Relaxed point defects in Lu2BeS4 (Pnma)

Each is one defect in a periodic cell, named by the atoms that it adds and removes. Nearby atoms may have rearranged, and its site needn't be the most stable one. Unless it was free, the lattice is the bulk crystal's, which may come from another functional.

Lu in place of one S atom (Be8Lu17S31, charge +5), loosely relaxed in r2SCAN:
56
Lattice="0 7.6545 -5.9997 0 7.6545 5.9997 13.0636 0 0" pbc="T T T"
Lu 12.717 7.605 -5.842
S 7.608 5.84 -4.522
S 0.755 9.51 -4.461
S 4.26 7.593 -4.448
S 10.687 7.937 -4.38
Be 11.831 9.604 -3.571
Lu 9.992 5.73 -3.042
Lu 2.946 9.515 -3.012
Lu 6.441 11.491 -2.932
Lu 6.403 7.648 -2.68
Be 1.114 5.788 -2.476
S 12.199 5.716 -1.679
S 2.138 4.085 -1.618
S 2.054 7.474 -1.581
S 2.057 11.683 -1.616
S 8.646 4.023 -1.492
S 5.195 9.615 -1.528
S 11.846 9.578 -1.501
S 8.682 11.625 -1.517
S 8.639 7.396 -1.42
S 5.658 5.614 -1.328
Be 7.677 5.694 -0.581
Be 7.932 13.203 -0.578
Lu 9.621 2.008 -0.109
Lu 13.045 3.796 -0.094
Lu 9.596 9.519 -0.075
Lu 6.287 0.026 -0.005
Lu 3.346 5.81 0.01
Lu 12.94 7.628 -0.039
Lu 12.948 11.441 0.036
Lu 3.342 13.172 0.149
Be 5.519 2.75 0.336
Be 5.276 9.538 0.531
S 7.281 9.6 1.267
S 7.255 1.987 1.364
S 1.09 5.728 1.434
S 4.406 11.283 1.416
S 1.079 13.422 1.404
S 10.903 3.641 1.511
S 4.276 3.747 1.488
S 7.674 5.618 1.492
S 4.218 7.912 1.455
S 10.82 7.857 1.568
S 0.734 9.517 1.637
S 10.802 11.256 1.558
Be 11.788 9.55 2.428
Lu 6.502 7.594 2.632
Lu 9.982 5.706 2.852
Lu 2.973 9.79 2.881
Lu 6.574 11.481 2.946
Be 0.775 5.179 3.316
S 12.198 5.753 4.353
S 5.479 5.794 4.488
S 8.523 7.444 4.532
S 11.867 9.49 4.514
S 5.257 9.574 4.459

Lu in place of one S atom (Be8Lu17S31, charge -1, atomic moments summing to 1 μB), loosely relaxed in r2SCAN:
56
Lattice="0 7.6545 -5.9997 0 7.6545 5.9997 13.0636 0 0" pbc="T T T"
Lu 13.046 7.634 -5.975
S 7.666 5.729 -4.459
S 10.913 7.858 -4.422
S 0.937 9.561 -4.364
Be 11.865 9.565 -3.602
Lu 9.934 5.722 -3.045
Lu 6.484 7.691 -3.031
Lu 6.515 11.459 -2.962
Lu 6.509 3.792 -2.941
Lu 3.274 9.485 -2.889
Be 1.127 5.721 -2.409
S 12.222 5.717 -1.632
S 2.177 7.376 -1.608
S 2.16 11.675 -1.582
S 2.161 3.927 -1.536
S 11.906 9.55 -1.507
S 5.33 1.871 -1.432
S 8.673 4.055 -1.389
S 5.659 5.755 -1.406
S 8.646 7.45 -1.448
S 5.456 9.551 -1.435
S 8.693 11.698 -1.415
S 5.688 13.412 -1.34
Be 7.653 5.763 -0.564
Be 7.69 13.382 -0.549
Lu 9.626 1.898 -0.096
Lu 9.604 9.549 -0.081
Lu 3.036 1.832 -0.021
Lu 13.035 3.795 0.015
Lu 0.024 7.632 -0.031
Lu 0.001 11.465 -0.018
Lu 3.402 13.353 0.025
Lu 3.442 5.709 0.058
Be 5.459 9.563 0.631
Be 5.507 1.864 0.878
S 4.443 7.824 1.385
S 4.45 11.313 1.397
S 7.484 1.92 1.457
S 4.378 3.659 1.465
S 1.163 5.732 1.484
S 7.672 5.738 1.534
S 10.923 7.847 1.539
S 7.43 9.567 1.457
S 1.15 13.334 1.495
S 10.901 3.602 1.568
S 0.824 9.549 1.594
S 10.9 11.255 1.556
Be 11.896 9.551 2.409
Lu 9.945 5.741 2.931
Lu 3.151 9.564 2.852
Lu 6.514 7.661 3.03
Be 1.124 5.679 3.584
S 12.224 5.733 4.37
S 2.161 7.486 4.422
S 11.908 9.546 4.51
S 8.693 7.424 4.588

Lu in place of one S atom (Be8Lu17S31, charge -3), loosely relaxed in r2SCAN:
56
Lattice="0 7.6545 -5.9997 0 7.6545 5.9997 13.0636 0 0" pbc="T T T"
S 7.669 5.75 -4.45
S 10.955 7.854 -4.428
S 0.981 9.582 -4.307
Be 11.895 9.576 -3.618
Lu 9.938 5.734 -3.044
Lu 6.457 7.747 -2.992
Lu 6.451 11.38 -2.962
Lu 6.501 3.791 -2.94
Lu 3.38 9.442 -2.9
Be 1.132 5.704 -2.417
S 2.165 3.947 -1.571
S 12.218 5.707 -1.647
S 2.168 7.367 -1.626
S 2.173 11.676 -1.597
S 11.888 9.559 -1.517
S 8.682 4.052 -1.393
S 5.664 5.75 -1.396
S 8.662 7.446 -1.425
S 8.68 11.695 -1.412
S 5.468 9.555 -1.327
S 5.688 13.409 -1.337
Be 7.652 5.753 -0.557
Be 7.678 13.383 -0.546
Lu 3.045 1.867 -0.062
Lu 9.628 1.876 -0.081
Lu 0.022 7.617 -0.054
Lu 9.612 9.563 -0.088
Lu 0.008 11.488 -0.055
Lu 0.082 0.034 0.02
Lu 0.009 3.732 -0.008
Lu 3.42 5.691 0.047
Lu 3.384 13.393 0.005
Be 5.471 9.574 0.706
Be 5.374 1.816 1.239
S 7.465 1.911 1.404
S 4.432 7.815 1.373
S 4.449 11.356 1.393
S 4.34 3.681 1.465
S 1.146 5.727 1.465
S 7.664 5.712 1.541
S 10.917 7.844 1.532
S 7.46 9.564 1.482
S 10.902 11.266 1.543
S 1.142 13.309 1.483
S 10.908 3.604 1.552
S 0.809 9.55 1.57
Be 11.886 9.558 2.391
Lu 3.164 9.571 2.812
Lu 9.936 5.721 2.927
Lu 6.48 7.655 3.02
Be 1.13 5.674 3.576
S 12.224 5.773 4.359
S 2.191 7.49 4.374
S 5.319 9.534 4.461
S 11.875 9.541 4.49
S 8.686 7.417 4.571

Lu in place of one S atom (Be8Lu17S31, charge +2, atomic moments summing to 0.6 μB), relaxed in r2SCAN:
56
Lattice="0 7.6545 -5.9997 0 7.6545 5.9997 13.0636 0 0" pbc="T T T"
S 7.672 5.719 -4.458
S 10.885 7.863 -4.402
S 0.9 9.552 -4.385
Be 11.806 9.557 -3.548
Lu 9.967 5.7 -3.05
Lu 6.561 3.8 -2.963
Lu 6.556 7.62 -2.978
Lu 6.582 11.477 -2.942
Lu 3.125 9.566 -2.784
Be 1.13 5.756 -2.446
S 12.244 5.735 -1.64
S 2.179 7.385 -1.593
S 2.17 11.733 -1.56
S 11.903 1.902 -1.462
S 2.161 3.925 -1.53
S 5.416 9.534 -1.522
S 11.92 9.564 -1.483
S 8.683 4.034 -1.397
S 5.676 5.717 -1.393
S 8.667 7.425 -1.436
S 8.706 11.694 -1.409
S 5.7 13.4 -1.356
Be 7.679 5.731 -0.553
Be 7.705 13.38 -0.546
Lu 9.607 1.891 -0.086
Lu 9.61 9.544 -0.058
Lu 2.987 1.87 -0.006
Lu 12.971 3.854 0.022
Lu 13.059 7.653 -0.005
Lu 13.044 11.475 0.01
Lu 3.47 13.339 0.05
Lu 12.958 15.266 0.026
Lu 3.459 5.748 0.061
Be 5.467 9.544 0.558
Be 5.556 1.853 0.68
S 4.448 7.831 1.388
S 7.405 9.55 1.428
S 4.47 11.282 1.382
S 7.428 1.878 1.454
S 4.397 3.585 1.457
S 1.18 5.739 1.481
S 7.684 5.718 1.537
S 1.205 13.394 1.477
S 10.884 3.59 1.584
S 10.919 7.851 1.559
S 0.81 9.561 1.605
S 10.904 11.253 1.568
Be 11.877 9.55 2.439
Lu 3.111 9.57 2.798
Lu 9.976 5.744 2.939
Lu 6.561 7.629 3.014
Be 1.126 5.707 3.558
S 12.244 5.73 4.365
S 2.169 7.519 4.479
S 5.304 9.527 4.53
S 8.695 7.422 4.584

Lu in place of one S atom (Be8Lu17S31, charge +4, atomic moments summing to 0.3 μB), loosely relaxed in r2SCAN:
56
Lattice="0 7.6545 -5.9997 0 7.6545 5.9997 13.0636 0 0" pbc="T T T"
S 7.677 5.76 -4.446
S 10.881 7.856 -4.387
S 0.964 9.547 -4.4
Be 11.729 9.547 -3.502
Lu 9.989 5.67 -3.044
Lu 6.687 7.62 -2.868
Lu 6.618 11.478 -2.856
Lu 3.028 9.577 -2.608
Be 1.112 5.735 -2.484
S 12.256 5.708 -1.652
S 2.168 7.34 -1.598
S 2.118 11.753 -1.574
S 11.915 1.893 -1.451
S 2.17 3.87 -1.536
S 5.395 9.504 -1.531
S 11.914 9.555 -1.472
S 8.663 3.998 -1.407
S 5.691 5.705 -1.385
S 8.732 7.376 -1.37
S 8.722 11.7 -1.368
S 5.693 13.414 -1.329
Be 7.693 5.683 -0.53
Be 7.715 13.398 -0.532
Lu 9.62 1.88 -0.095
Lu 2.969 1.893 -0.039
Lu 12.94 3.854 0.027
Lu 13.026 7.626 -0.009
Lu 9.615 9.54 -0.027
Lu 12.983 11.487 0.011
Lu 3.435 13.283 0.017
Lu 12.936 15.255 0.035
Lu 3.466 5.756 0.052
Be 5.796 2.394 0.426
Be 5.472 9.514 0.556
S 7.411 1.893 1.447
S 4.452 7.81 1.399
S 7.392 9.534 1.423
S 4.465 11.264 1.355
S 4.382 3.522 1.479
S 1.193 5.732 1.461
S 1.203 13.38 1.459
S 10.883 3.577 1.596
S 7.666 5.672 1.555
S 10.916 7.835 1.575
S 0.775 9.558 1.57
S 10.889 11.235 1.592
Be 11.856 9.53 2.457
Lu 3.055 9.563 2.666
Lu 9.979 5.739 2.944
Lu 6.596 7.601 3.009
Lu 6.58 11.484 2.98
Be 1.091 5.733 3.514
S 12.243 5.754 4.355
S 2.188 7.553 4.472
S 5.282 9.535 4.522
S 8.694 7.423 4.586

Lu in place of one S atom (Be8Lu17S31, charge -2, atomic moments summing to 0.5 μB), loosely relaxed in r2SCAN:
56
Lattice="0 7.6545 -5.9997 0 7.6545 5.9997 13.0636 0 0" pbc="T T T"
S 7.663 5.747 -4.453
S 10.933 7.86 -4.438
S 0.964 9.557 -4.38
Be 11.898 9.562 -3.622
Lu 9.931 5.738 -3.056
Lu 6.463 7.742 -2.995
Lu 6.47 11.364 -2.963
Lu 6.5 3.794 -2.935
Lu 3.367 9.473 -2.881
Be 1.139 5.72 -2.418
S 2.168 3.939 -1.565
S 12.226 5.713 -1.645
S 2.173 7.381 -1.618
S 2.16 11.683 -1.584
S 11.913 9.553 -1.52
S 8.688 4.064 -1.399
S 5.667 5.755 -1.393
S 8.664 7.446 -1.431
S 8.69 11.694 -1.418
S 5.465 9.549 -1.326
S 5.695 13.395 -1.345
Be 7.658 5.759 -0.551
Be 7.685 13.375 -0.544
Lu 3.062 1.852 -0.055
Lu 9.599 1.891 -0.095
Lu 9.6 9.558 -0.1
Lu 13.05 3.781 -0.004
Lu 3.445 5.706 0.043
Lu 0.019 7.628 -0.042
Lu 13.06 11.484 -0.04
Lu 3.41 13.38 0.008
Lu 0.007 15.303 0
Be 5.481 9.571 0.701
Be 5.367 1.811 1.283
S 7.464 1.897 1.413
S 4.449 7.804 1.381
S 4.452 11.348 1.393
S 4.341 3.684 1.469
S 1.161 5.733 1.469
S 7.661 5.712 1.541
S 10.918 7.848 1.531
S 7.463 9.568 1.486
S 10.899 11.262 1.544
S 1.155 13.343 1.481
S 10.914 3.592 1.554
S 0.807 9.557 1.57
Be 11.888 9.554 2.396
Lu 3.16 9.57 2.797
Lu 9.934 5.722 2.917
Lu 6.502 7.661 3.04
Be 1.129 5.679 3.573
S 12.224 5.742 4.351
S 2.167 7.496 4.391
S 5.282 9.539 4.452
S 11.896 9.547 4.497
S 8.703 7.406 4.576

Lu in place of one Be atom (Be7Lu17S32, charge +1), relaxed in r2SCAN:
56
Lattice="0 7.6545 -5.9997 0 7.6545 5.9997 13.0636 0 0" pbc="T T T"
S 7.725 5.867 -4.473
S 10.939 7.852 -4.443
S 0.86 9.568 -4.384
S 4.287 7.678 -4.3
S 7.599 9.567 -4.314
Be 11.91 9.566 -3.59
Lu 10.015 5.73 -3.06
Lu 6.568 7.599 -2.784
Lu 2.969 9.569 -2.793
Lu 6.569 11.537 -2.783
Be 1.155 5.704 -2.447
S 2.182 4.004 -1.581
S 12.233 5.695 -1.636
S 2.092 7.419 -1.553
S 2.097 11.715 -1.552
S 11.928 1.912 -1.481
S 8.668 3.96 -1.494
S 5.328 9.568 -1.51
S 11.884 9.566 -1.504
S 8.734 7.35 -1.35
S 5.714 5.604 -1.339
S 8.731 11.785 -1.347
S 5.713 13.535 -1.337
Be 7.724 5.621 -0.559
Be 7.724 13.515 -0.559
Lu 9.671 1.909 -0.065
Lu 9.626 9.564 -0.092
Lu 0.023 0.006 -0.002
Lu 0.023 3.819 -0.001
Lu 3.41 5.751 0.035
Lu 12.993 7.627 -0.015
Lu 12.991 11.507 -0.016
Lu 3.408 13.388 0.038
Lu 5.396 1.91 0.479
Be 5.343 9.567 0.545
S 4.358 7.848 1.35
S 7.366 9.566 1.259
S 4.365 11.288 1.347
S 7.723 5.615 1.527
S 1.145 5.756 1.466
S 1.143 13.379 1.466
S 10.935 3.625 1.554
S 10.871 7.879 1.569
S 0.765 9.569 1.558
S 10.867 11.254 1.565
S 4.294 3.802 1.695
Be 11.865 9.567 2.431
Lu 6.581 7.604 2.815
Lu 6.584 11.532 2.814
Lu 10.015 5.743 2.939
Lu 2.988 9.573 2.891
Be 1.156 5.778 3.553
S 5.359 9.57 4.049
S 12.234 5.783 4.363
S 2.18 7.477 4.416
S 8.672 7.519 4.502

Be in place of one S atom (Be9Lu16S31, charge +2), loosely relaxed in r2SCAN:
56
Lattice="0 7.6545 -5.9997 0 7.6545 5.9997 13.0636 0 0" pbc="T T T"
S 10.886 7.829 -4.431
S 4.452 7.938 -4.422
S 0.83 9.52 -4.381
Be 11.882 9.537 -3.565
Lu 10.069 5.668 -3.051
Lu 6.704 7.5 -3.101
Lu 3.006 9.568 -2.945
Be 1.178 5.735 -2.418
S 2.185 4.026 -1.593
S 12.262 5.713 -1.6
S 2.18 7.436 -1.568
S 11.937 9.536 -1.474
S 8.677 11.621 -1.467
S 2.393 11.694 -1.454
S 8.699 3.989 -1.444
S 5.723 5.725 -1.444
S 8.719 7.388 -1.447
S 5.583 13.181 -1.336
Be 4.506 11.287 -0.855
Be 7.702 5.691 -0.601
Be 7.693 13.28 -0.596
Lu 9.622 1.855 -0.085
Lu 9.641 9.513 -0.075
Lu 0.02 3.793 0.003
Lu 3.485 5.713 0.015
Lu 0.02 7.616 0.02
Lu 0.018 11.439 0.022
Lu 12.988 15.274 -0.024
Lu 3.377 13.672 0.219
Be 5.349 9.559 0.436
Be 5.385 1.942 0.562
S 4.352 7.919 1.317
S 7.301 9.502 1.266
S 4.394 11.348 1.302
S 7.373 1.863 1.373
S 4.396 3.597 1.451
S 10.904 3.572 1.547
S 1.24 5.696 1.479
S 7.695 5.711 1.504
S 10.92 11.227 1.537
S 7.757 13.287 1.488
S 1.117 13.4 1.489
S 10.91 7.827 1.571
S 0.836 9.538 1.635
Be 11.894 9.527 2.428
Lu 6.604 3.797 2.9
Lu 10.021 5.696 2.944
Lu 6.475 7.605 2.934
Lu 3.074 9.579 3.01
Lu 6.593 11.399 2.994
Be 1.262 5.793 3.546
S 12.336 5.654 4.321
S 2.158 7.495 4.44
S 5.356 9.519 4.449
S 8.593 7.363 4.548
S 11.889 9.542 4.515

Be in place of one S atom (Be9Lu16S31, charge +4), loosely relaxed in r2SCAN:
56
Lattice="0 7.6545 -5.9997 0 7.6545 5.9997 13.0636 0 0" pbc="T T T"
Lu 13.033 7.7 -5.863
S 1.237 5.776 -4.471
S 7.612 5.809 -4.386
S 10.916 7.856 -4.335
S 0.861 9.592 -4.319
Be 11.91 9.564 -3.494
Lu 6.544 3.858 -2.967
Lu 10.02 5.701 -2.993
Lu 6.465 11.462 -2.917
Lu 2.943 9.653 -2.762
Lu 6.756 7.664 -2.709
Be 1.175 5.778 -2.37
S 12.255 5.754 -1.597
S 2.167 4.1 -1.476
S 2.205 7.46 -1.513
S 5.28 9.497 -1.467
S 2.011 11.692 -1.542
S 11.918 1.914 -1.394
S 8.652 3.964 -1.399
S 11.894 9.622 -1.417
S 5.702 5.727 -1.295
S 8.793 7.355 -1.265
S 8.577 11.714 -1.343
Be 7.721 5.641 -0.492
Be 7.791 13.451 -0.449
Lu 9.641 1.91 0.031
Lu 13.02 7.673 0.032
Lu 9.64 9.58 -0.024
Lu 3.338 13.119 0.037
Lu 13.043 3.855 0.064
Lu 3.437 5.756 0.143
Lu 12.915 11.544 0.112
Be 5.593 2.321 0.403
Be 5.366 9.522 0.646
S 7.351 9.653 1.332
S 7.268 1.839 1.429
S 4.307 3.483 1.448
S 1.173 5.793 1.527
S 4.39 11.229 1.455
S 10.913 3.596 1.637
S 7.727 5.614 1.583
S 10.866 7.853 1.632
S 4.416 7.784 1.733
S 0.753 9.597 1.653
S 10.83 11.242 1.658
Be 11.834 9.527 2.522
Lu 6.932 7.691 2.9
Lu 10.053 5.675 3.013
Lu 2.884 9.797 3.035
Be 1.126 5.793 3.567
Be 4.329 7.484 3.876
S 12.278 5.85 4.44
S 2.333 7.467 4.493
S 5.287 9.402 4.463
S 5.558 5.931 4.604
S 8.775 7.412 4.672

Be in place of one S atom (Be9Lu16S31, charge -2, atomic moments summing to 1 μB), loosely relaxed in r2SCAN:
56
Lattice="0 7.6545 -5.9997 0 7.6545 5.9997 13.0636 0 0" pbc="T T T"
Lu 0.04 7.682 -5.906
S 1.174 5.732 -4.49
S 4.433 7.878 -4.478
S 10.915 7.871 -4.431
S 0.903 9.568 -4.315
Be 11.98 9.567 -3.566
Lu 10.021 5.68 -3.115
Lu 6.68 7.75 -2.973
Lu 6.676 11.394 -2.971
Lu 3.633 9.568 -2.48
Be 1.178 5.751 -2.394
S 12.249 5.702 -1.6
S 11.96 1.913 -1.478
S 2.155 4.041 -1.502
S 8.671 3.957 -1.539
S 2.182 7.43 -1.513
S 11.866 9.568 -1.475
S 2.187 11.708 -1.511
S 5.733 5.727 -1.418
S 8.835 7.287 -1.423
S 8.831 11.85 -1.42
S 5.731 13.416 -1.418
Be 6.008 9.573 -1.117
Be 7.717 5.657 -0.612
Be 7.716 13.481 -0.612
Lu 9.411 9.566 -0.221
Lu 9.651 1.911 -0.102
Lu 13.056 7.646 -0.007
Lu 13.06 11.49 -0.008
Lu 0.043 3.798 0.093
Lu 3.514 5.698 0.085
Lu 3.514 13.445 0.086
Be 5.386 1.916 0.609
Be 4.819 9.57 0.562
S 7.037 9.564 1.03
S 7.426 1.917 1.262
S 4.431 3.606 1.522
S 7.742 5.737 1.477
S 1.172 5.752 1.509
S 10.869 7.924 1.513
S 10.869 11.213 1.509
S 7.741 13.399 1.478
S 10.913 3.61 1.564
S 4.198 7.814 1.567
S 0.831 9.569 1.621
S 4.199 11.323 1.565
Be 11.894 9.568 2.409
Lu 10.017 5.792 2.882
Lu 6.502 7.659 2.887
Lu 6.5 11.481 2.885
Lu 3.041 9.568 3.177
Be 1.176 5.729 3.605
S 12.248 5.775 4.399
S 2.148 7.44 4.495
S 8.676 7.524 4.458
S 5.396 9.571 4.458

Be in place of one S atom (Be9Lu16S31, charge -4), loosely relaxed in r2SCAN:
56
Lattice="0 7.6545 -5.9997 0 7.6545 5.9997 13.0636 0 0" pbc="T T T"
Lu 0.044 7.683 -5.935
S 1.164 5.736 -4.495
S 7.717 5.738 -4.499
S 4.415 7.849 -4.503
S 10.918 7.86 -4.447
S 0.873 9.567 -4.336
Be 11.976 9.568 -3.572
Lu 9.988 5.661 -3.14
Lu 6.677 7.764 -2.944
Lu 6.68 11.379 -2.943
Lu 3.655 9.572 -2.534
Be 1.181 5.766 -2.393
S 12.245 5.7 -1.611
S 5.353 1.913 -1.498
S 11.953 1.908 -1.495
S 2.164 4.048 -1.515
S 8.689 3.96 -1.508
S 2.166 7.433 -1.518
S 11.839 9.567 -1.491
S 2.163 11.702 -1.523
S 5.748 5.713 -1.364
S 8.856 7.25 -1.407
Be 5.884 9.576 -1.372
S 8.858 11.896 -1.406
S 5.748 13.427 -1.365
Be 7.722 5.662 -0.575
Be 7.722 13.479 -0.575
Lu 9.236 9.571 -0.316
Lu 9.632 1.914 -0.09
Lu 13.039 7.651 -0.025
Lu 13.038 11.487 -0.023
Lu 0.042 3.795 0.063
Lu 3.537 5.732 0.09
Lu 3.536 13.401 0.088
Be 5.037 9.564 0.508
Be 5.368 1.914 0.654
S 7.437 1.914 1.238
S 7.2 9.56 1.342
S 4.419 3.633 1.497
S 1.162 5.749 1.501
S 7.724 5.745 1.499
S 10.857 7.932 1.484
S 10.855 11.207 1.485
S 10.914 3.625 1.553
S 4.252 7.82 1.561
S 0.833 9.567 1.601
S 4.251 11.306 1.559
Be 11.873 9.567 2.375
Lu 9.989 5.823 2.861
Lu 6.498 7.654 2.977
Lu 6.494 11.481 2.973
Lu 3.068 9.567 3.151
Be 1.176 5.716 3.603
S 12.245 5.785 4.39
S 2.157 7.432 4.483
S 8.693 7.527 4.49

Be in place of one S atom (Be9Lu16S31, charge +3, atomic moments summing to 0.3 μB), loosely relaxed in r2SCAN:
56
Lattice="0 7.6545 -5.9997 0 7.6545 5.9997 13.0636 0 0" pbc="T T T"
Lu 13.037 7.698 -5.887
S 1.194 5.775 -4.462
S 7.597 5.76 -4.402
S 10.923 7.864 -4.355
S 0.859 9.595 -4.325
Be 11.919 9.564 -3.502
Lu 9.975 5.728 -3.012
Lu 6.496 11.468 -2.957
Lu 6.534 3.84 -2.913
Lu 6.556 7.652 -2.844
Lu 3.038 9.583 -2.837
Be 1.153 5.79 -2.362
S 12.224 5.754 -1.588
S 2.149 4.1 -1.481
S 2.181 7.459 -1.493
S 2.138 11.687 -1.496
S 11.908 1.92 -1.407
S 8.669 4.004 -1.387
S 8.682 7.427 -1.366
S 5.317 9.549 -1.434
S 11.903 9.606 -1.424
S 8.595 11.728 -1.361
S 5.683 5.716 -1.28
Be 7.709 5.704 -0.519
Be 7.761 13.444 -0.463
Lu 9.631 1.927 0.029
Lu 13.025 7.661 0.043
Lu 9.629 9.582 -0.048
Lu 13.035 3.852 0.062
Lu 3.435 5.756 0.145
Lu 12.977 11.524 0.081
Lu 3.396 13.234 0.157
Be 5.442 2.055 0.558
Be 5.39 9.55 0.66
S 7.299 1.863 1.425
S 7.371 9.659 1.373
S 4.334 3.536 1.457
S 1.171 5.77 1.535
S 4.397 11.235 1.492
S 10.913 3.602 1.64
S 7.758 5.653 1.567
S 10.858 7.871 1.62
S 10.851 11.273 1.621
S 4.427 7.79 1.73
S 0.76 9.586 1.662
Be 11.826 9.561 2.502
Lu 6.929 7.686 2.915
Lu 10.069 5.693 3.011
Lu 2.9 9.783 3.047
Be 1.192 5.729 3.59
Be 4.338 7.489 3.892
S 12.311 5.82 4.425
S 2.329 7.45 4.476
S 5.269 9.367 4.51
S 5.573 5.915 4.581
S 8.78 7.413 4.68

Be in place of one S atom (Be9Lu16S31, charge +1, atomic moments summing to 0.5 μB), loosely relaxed in r2SCAN:
56
Lattice="0 7.6545 -5.9997 0 7.6545 5.9997 13.0636 0 0" pbc="T T T"
S 4.472 7.922 -4.507
S 10.911 7.843 -4.436
S 0.894 9.523 -4.361
Be 11.941 9.535 -3.564
Lu 10.045 5.691 -3.067
Lu 6.66 7.635 -3.033
Lu 3.176 9.552 -2.88
Lu 6.524 11.26 -2.936
Be 1.162 5.725 -2.411
S 2.185 4.019 -1.596
S 12.251 5.691 -1.586
S 2.178 7.419 -1.572
S 11.919 1.896 -1.484
S 8.705 3.987 -1.473
S 11.933 9.523 -1.47
S 2.366 11.701 -1.463
S 5.729 5.727 -1.445
S 8.73 7.364 -1.413
S 8.682 11.626 -1.428
S 5.559 13.203 -1.328
Be 4.446 11.381 -0.833
Be 7.698 5.664 -0.568
Be 7.687 13.298 -0.578
Lu 9.617 1.852 -0.098
Lu 9.623 9.5 -0.066
Lu 0.05 3.789 0.035
Lu 3.505 5.702 0.01
Lu 0.023 7.6 0.016
Lu 0.013 11.441 -0.003
Lu 13.019 15.297 0
Lu 3.336 13.677 0.215
Be 5.33 9.606 0.381
Be 5.414 1.943 0.523
S 7.401 1.875 1.301
S 4.343 7.944 1.28
S 7.272 9.5 1.251
S 4.371 11.377 1.324
S 4.41 3.585 1.447
S 10.93 3.556 1.545
S 7.664 5.597 1.535
S 1.255 5.704 1.483
S 10.925 11.224 1.54
S 1.09 13.387 1.497
S 7.744 13.36 1.502
S 10.92 7.823 1.58
S 0.837 9.539 1.607
Be 11.905 9.529 2.427
Lu 9.981 5.667 2.921
Lu 6.46 7.533 2.901
Lu 3.075 9.584 2.991
Lu 6.6 11.443 2.955
Be 1.237 5.802 3.552
S 12.315 5.68 4.335
S 2.147 7.506 4.423
S 5.369 9.522 4.4
S 8.587 7.362 4.513

Be in place of one S atom (Be9Lu16S31, charge -1, atomic moments summing to 0.5 μB), loosely relaxed in r2SCAN:
56
Lattice="0 7.6545 -5.9997 0 7.6545 5.9997 13.0636 0 0" pbc="T T T"
Lu 0.046 7.684 -5.894
S 1.18 5.732 -4.483
S 4.434 7.9 -4.477
S 10.919 7.876 -4.425
S 0.917 9.568 -4.292
Be 11.985 9.567 -3.557
Lu 10.04 5.699 -3.094
Lu 6.66 7.683 -3.033
Lu 3.555 9.569 -2.474
Be 1.175 5.742 -2.393
S 12.25 5.706 -1.585
S 11.972 1.913 -1.465
S 2.157 4.043 -1.491
S 8.675 3.974 -1.541
S 2.187 7.421 -1.513
S 11.888 9.567 -1.462
S 2.192 11.718 -1.512
S 5.729 5.711 -1.437
S 8.788 7.351 -1.449
S 8.784 11.785 -1.446
S 5.727 13.432 -1.437
Be 5.912 9.57 -1.107
Be 7.712 5.675 -0.633
Be 7.711 13.462 -0.634
Lu 9.663 1.912 -0.107
Lu 9.521 9.564 -0.138
Lu 0.014 7.646 0.003
Lu 0.017 11.488 0.003
Lu 0.051 3.797 0.106
Lu 3.504 5.705 0.089
Lu 3.504 13.441 0.09
Be 5.405 1.917 0.579
Be 4.748 9.568 0.568
S 7.01 9.564 0.907
S 7.429 1.914 1.277
S 4.433 3.584 1.521
S 1.18 5.752 1.516
S 7.755 5.757 1.464
S 10.895 7.91 1.54
S 10.892 11.225 1.536
S 7.753 13.38 1.463
S 10.919 3.606 1.57
S 4.186 7.811 1.581
S 0.844 9.568 1.631
S 4.187 11.326 1.575
Be 11.919 9.568 2.431
Lu 10.039 5.775 2.906
Lu 6.504 7.666 2.87
Lu 6.502 11.477 2.866
Lu 6.658 3.803 2.966
Lu 3.032 9.569 3.199
Be 1.173 5.738 3.606
S 12.249 5.772 4.416
S 5.418 9.571 4.442
S 2.149 7.439 4.506
S 8.681 7.508 4.458

Be in place of one S atom (Be9Lu16S31, charge -3, atomic moments summing to 0.5 μB), loosely relaxed in r2SCAN:
56
Lattice="0 7.6545 -5.9997 0 7.6545 5.9997 13.0636 0 0" pbc="T T T"
S 4.402 7.841 -4.564
S 7.708 5.748 -4.469
S 10.953 7.854 -4.432
S 0.923 9.571 -4.336
Be 11.995 9.568 -3.57
Lu 9.976 5.68 -3.103
Lu 6.519 3.846 -2.968
Lu 6.611 7.809 -2.94
Lu 6.602 11.335 -2.948
Lu 3.425 9.571 -2.744
Be 1.166 5.744 -2.423
S 12.241 5.696 -1.622
S 2.14 7.437 -1.559
S 2.149 11.706 -1.555
S 2.178 4.051 -1.549
S 11.844 9.568 -1.49
S 8.706 4.002 -1.438
S 8.822 7.308 -1.428
Be 5.696 9.574 -1.391
S 8.818 11.825 -1.429
S 5.749 5.774 -1.348
S 5.746 13.364 -1.344
Be 7.735 5.709 -0.55
Be 7.732 13.424 -0.549
Lu 9.308 9.565 -0.217
Lu 9.656 1.907 -0.059
Lu 0.053 0.04 0.031
Lu 0.053 3.792 0.029
Lu 13.024 7.653 -0.027
Lu 13.027 11.481 -0.029
Lu 3.514 5.764 0.062
Lu 3.512 13.391 0.067
Be 5.355 1.917 0.607
Be 5.205 9.57 0.633
S 7.41 1.912 1.233
S 4.399 3.645 1.43
S 7.716 5.734 1.528
S 1.169 5.755 1.474
S 4.326 7.826 1.547
S 10.872 7.91 1.511
S 7.328 9.563 1.502
S 10.871 11.225 1.51
S 4.327 11.312 1.542
S 1.167 13.386 1.474
S 10.947 3.624 1.563
S 0.839 9.568 1.593
Be 11.878 9.567 2.376
Lu 9.98 5.79 2.894
Lu 6.525 7.632 3.039
Lu 3.082 9.569 3.081
Be 1.169 5.742 3.577
S 12.245 5.786 4.378
S 2.171 7.437 4.45
S 5.33 9.569 4.498
S 11.945 9.566 4.499
S 8.715 7.472 4.561
